Relaxed structures from a DFT study of AlH2(EtCp) adsorbed on Al/Co-terminated CoAl(110)

They can include metastable forms and reference structures, such as a clean host or a free molecule. Learned potentials proposed many of the starting structures, and made any amorphous part.

A slab (Al33C7Co32H11), relaxed in rev-vdW-DF2 with the first 32 atoms held:
83
Lattice="9.8332 0 0 -3.2777 9.2708 0 0 0 25" pbc="T T F"
Al 0 0 6
Co 2.458 0 6
Al 4.917 0 6
Co 7.375 0 6
Co -0.819 2.318 6
Al 1.639 2.318 6
Co 4.097 2.318 6
Al 6.555 2.318 6
Al -1.639 4.635 6
Co 0.819 4.635 6
Al 3.278 4.635 6
Co 5.736 4.635 6
Co -2.458 6.953 6
Al 0 6.953 6
Co 2.458 6.953 6
Al 4.917 6.953 6
Co 0.819 1.159 8.007
Al 3.278 1.159 8.007
Co 5.736 1.159 8.007
Al 8.194 1.159 8.007
Al 0 3.477 8.007
Co 2.458 3.477 8.007
Al 4.917 3.477 8.007
Co 7.375 3.477 8.007
Co -0.819 5.794 8.007
Al 1.639 5.794 8.007
Co 4.097 5.794 8.007
Al 6.555 5.794 8.007
Al -1.639 8.112 8.007
Co 0.819 8.112 8.007
Al 3.278 8.112 8.007
Co 5.736 8.112 8.007
Co 2.446 0.005 9.982
Al 4.907 0.001 10.019
Co -0.817 2.314 9.989
Al 1.634 2.321 10.008
Co 4.111 2.309 9.993
Al 6.559 2.323 10.005
Al -1.627 4.635 10.011
Co 0.826 4.638 9.988
Al 3.278 4.637 10.029
Co 5.724 4.644 10.011
Al -0.003 6.949 9.991
Co 2.472 6.946 10.018
Co 7.362 6.965 10.009
Co 4.095 9.262 10.027
Al 6.552 9.268 10.037
Al 4.924 6.954 10.056
Co 2.432 3.469 11.93
Co 7.381 3.475 11.922
Co -0.796 5.822 11.932
Co 0.786 8.122 11.941
Co 0.812 1.187 11.961
Co 5.715 1.205 12.024
Al 8.179 1.158 12.045
Al 6.607 5.775 12.05
Al 3.248 1.169 12.067
Al -0.01 3.507 12.118
Al 4.892 3.473 12.059
Al 1.635 5.821 12.109
Co 4.118 5.794 12.075
Al -1.622 8.124 12.08
Al 3.26 8.097 12.07
Co 5.732 8.113 12.11
H 6.134 1.34 13.497
C 5.033 5.938 13.94
Al 1.772 9.053 13.921
C 3.653 6.365 14
C 5.892 7.164 13.961
H 0.686 1.051 14.059
C 5.045 8.335 14.09
C 3.603 7.856 14.268
H 5.376 5.028 14.442
H 2.916 5.731 14.503
H 6.867 7.12 14.458
H 8.092 1.107 14.78
C 8.72 0.222 15
C 0.35 0.632 15.039
H 3.299 8.028 15.323
H -2.255 9.065 15.277
H 4.504 0.103 15.388
H 0.513 1.425 15.783
H 5.143 9.188 16.024

A slab (Al33C7Co32H11), relaxed in rev-vdW-DF2 with the first 32 atoms held:
83
Lattice="9.8332 0 0 -3.2777 9.2708 0 0 0 25" pbc="T T F"
Al 0 0 6
Co 2.458 0 6
Al 4.917 0 6
Co 7.375 0 6
Co -0.819 2.318 6
Al 1.639 2.318 6
Co 4.097 2.318 6
Al 6.555 2.318 6
Al -1.639 4.635 6
Co 0.819 4.635 6
Al 3.278 4.635 6
Co 5.736 4.635 6
Co -2.458 6.953 6
Al 0 6.953 6
Co 2.458 6.953 6
Al 4.917 6.953 6
Co 0.819 1.159 8.007
Al 3.278 1.159 8.007
Co 5.736 1.159 8.007
Al 8.194 1.159 8.007
Al 0 3.477 8.007
Co 2.458 3.477 8.007
Al 4.917 3.477 8.007
Co 7.375 3.477 8.007
Co -0.819 5.794 8.007
Al 1.639 5.794 8.007
Co 4.097 5.794 8.007
Al 6.555 5.794 8.007
Al -1.639 8.112 8.007
Co 0.819 8.112 8.007
Al 3.278 8.112 8.007
Co 5.736 8.112 8.007
Al 0 -0.001 10.01
Al 4.917 0 10.046
Co 7.368 0.01 10.002
Al 1.65 2.311 10.005
Co 4.11 2.314 10.002
Al 6.556 2.319 10.011
Co 9.004 2.323 10.002
Al -1.638 4.634 10.036
Co 0.81 4.643 10.003
Al 3.279 4.635 10.012
Co 5.746 4.628 10.004
Co -2.449 6.944 10.002
Al -0.001 6.952 10.011
Co 2.446 6.956 10.002
Al 4.905 6.96 10.006
Co -0.811 9.261 10.001
Co 0.844 1.155 11.931
Co 2.47 3.455 11.933
Co 4.085 5.817 11.934
Co 5.71 8.116 11.932
Co 5.777 1.22 11.988
Co 7.374 3.476 12.044
Co -0.822 5.794 12.045
Co 0.776 8.055 11.988
Al 8.249 1.138 12.112
Al 0.052 3.439 12.065
Al 4.882 3.522 12.117
Al 1.677 5.749 12.111
Al 6.503 5.83 12.073
Al -1.693 8.13 12.101
Al 3.258 8.126 12.15
Al 3.297 1.146 12.15
H 6.674 2.287 12.985
H 0.082 6.839 12.974
Al -1.63 4.644 13.967
H -2.425 8.169 15.034
H 0.006 7.392 15.153
H -0.855 2.432 15.724
H 6.406 3.265 15.808
C -1.194 3.462 15.812
C -0.36 4.62 15.824
H 0.727 4.62 15.764
C 7.287 3.9 15.856
C 7.29 5.327 15.898
C -1.188 5.782 15.901
H 6.407 5.961 15.91
C -0.705 7.202 15.979
C -1.817 8.248 15.95
H -1.393 9.262 15.972
H -2.492 8.142 16.813
H -0.115 7.311 16.906

A slab (Al33C7Co32H11), relaxed in rev-vdW-DF2 with the first 32 atoms held:
83
Lattice="9.8332 0 0 -3.2777 9.2708 0 0 0 25" pbc="T T F"
Al 0 0 6
Co 2.458 0 6
Al 4.917 0 6
Co 7.375 0 6
Co -0.819 2.318 6
Al 1.639 2.318 6
Co 4.097 2.318 6
Al 6.555 2.318 6
Al -1.639 4.635 6
Co 0.819 4.635 6
Al 3.278 4.635 6
Co 5.736 4.635 6
Co -2.458 6.953 6
Al 0 6.953 6
Co 2.458 6.953 6
Al 4.917 6.953 6
Co 0.819 1.159 8.007
Al 3.278 1.159 8.007
Co 5.736 1.159 8.007
Al 8.194 1.159 8.007
Al 0 3.477 8.007
Co 2.458 3.477 8.007
Al 4.917 3.477 8.007
Co 7.375 3.477 8.007
Co -0.819 5.794 8.007
Al 1.639 5.794 8.007
Co 4.097 5.794 8.007
Al 6.555 5.794 8.007
Al -1.639 8.112 8.007
Co 0.819 8.112 8.007
Al 3.278 8.112 8.007
Co 5.736 8.112 8.007
Al 0.006 0.006 10.05
Co 2.462 0.006 10.018
Al 1.631 2.324 10.018
Co 4.089 2.322 10.006
Al 6.554 2.317 9.997
Co 9.016 2.306 9.999
Co 0.828 4.638 10.001
Al 3.274 4.629 10.044
Co 5.727 4.633 9.993
Al 8.176 4.641 10.015
Al 4.92 6.948 10.005
Co -2.456 6.959 9.997
Al -0.004 6.952 10.01
Co 2.443 6.958 10.004
Al 1.654 9.27 10.022
Co 4.107 9.27 9.988
Co 7.334 3.436 11.934
Co -0.825 5.817 11.934
Co 4.122 5.805 11.94
Co 5.735 8.07 11.947
Al 3.306 1.157 12.038
Co 5.755 1.159 11.964
Al -0.1 3.531 12.016
Co 0.813 8.076 12.032
Al 8.197 1.137 12.122
Co 0.86 1.224 12.082
Co 2.379 3.434 12.055
Al 4.904 3.472 12.119
Al 1.667 5.789 12.112
Al 6.566 5.766 12.144
Al -1.65 8.133 12.095
Al 3.307 8.107 12.081
H 0.547 7.758 13.508
C 2.055 2.11 13.716
H 2.192 3.268 13.787
Al 4.778 0.143 13.958
C 0.73 1.613 14.101
H -0.089 2.309 14.325
C 3.072 1.326 14.539
H 5.925 8.333 14.682
C 0.925 0.475 15
H 3.73 1.998 15.117
C 2.259 0.367 15.294
H 2.134 9.025 15.369
H 8.052 1.145 15.47
C 6.363 8.909 15.529
H -0.599 8.897 15.979
C 8.527 0.458 16.189
H 6.764 8.164 16.234
H 4.457 9.073 16.574
H 8.92 1.059 17.023

A slab (Al33C7Co32H11), relaxed in rev-vdW-DF2 with the first 32 atoms held:
83
Lattice="9.8332 0 0 -3.2777 9.2708 0 0 0 25" pbc="T T F"
Al 0 0 6
Co 2.458 0 6
Al 4.917 0 6
Co 7.375 0 6
Co -0.819 2.318 6
Al 1.639 2.318 6
Co 4.097 2.318 6
Al 6.555 2.318 6
Al -1.639 4.635 6
Co 0.819 4.635 6
Al 3.278 4.635 6
Co 5.736 4.635 6
Co -2.458 6.953 6
Al 0 6.953 6
Co 2.458 6.953 6
Al 4.917 6.953 6
Co 0.819 1.159 8.007
Al 3.278 1.159 8.007
Co 5.736 1.159 8.007
Al 8.194 1.159 8.007
Al 0 3.477 8.007
Co 2.458 3.477 8.007
Al 4.917 3.477 8.007
Co 7.375 3.477 8.007
Co -0.819 5.794 8.007
Al 1.639 5.794 8.007
Co 4.097 5.794 8.007
Al 6.555 5.794 8.007
Al -1.639 8.112 8.007
Co 0.819 8.112 8.007
Al 3.278 8.112 8.007
Co 5.736 8.112 8.007
Co 2.457 0.005 9.998
Co 7.372 0.01 10.017
Co -0.81 2.306 10.002
Co 4.101 2.31 10.009
Al 6.549 2.331 10.02
Al -1.638 4.635 10.001
Co 0.821 4.62 10.004
Al 3.273 4.638 10.016
Co 5.737 4.647 9.987
Al 0.01 6.937 10.011
Co 7.36 6.949 10
Co 2.464 6.956 9.983
Al 4.921 6.961 10.036
Al -3.27 9.266 10.02
Al 1.639 9.268 10.009
Al 1.63 2.309 10.056
Co -0.828 5.746 11.941
Co 4.083 5.804 11.943
Co 0.838 8.113 11.925
Co 5.702 1.153 12.045
Al 8.187 1.19 12.031
Co 2.46 3.494 11.978
Co 7.369 3.491 11.963
Al -1.559 8.032 12.01
Co 0.789 1.081 12.097
Al 3.261 1.161 12.075
Al -0.024 3.452 12.127
Al 4.916 3.514 12.06
Al 1.623 5.811 12.106
Al 3.29 8.106 12.068
Co 5.794 8.157 12.052
Al 6.549 5.785 12.158
H 5.54 0.805 13.529
C 9.405 0.197 13.705
H 5.962 8.302 13.757
Al 6.767 2.278 13.963
C 0.902 0.639 14.137
H 2.599 3.474 14.122
H -1.565 9.188 14.31
C 8.402 0.972 14.549
H 7.667 0.312 15.042
C 0.728 1.675 15.15
C 2.311 3.657 15.186
H 1.502 4.403 15.182
C -0.609 1.818 15.413
H 6.168 2.728 15.377
H 3.196 4.089 15.677
C 1.867 2.35 15.85
H 2.727 1.658 15.89
H 8.809 2.491 16.166
H 1.582 2.563 16.894
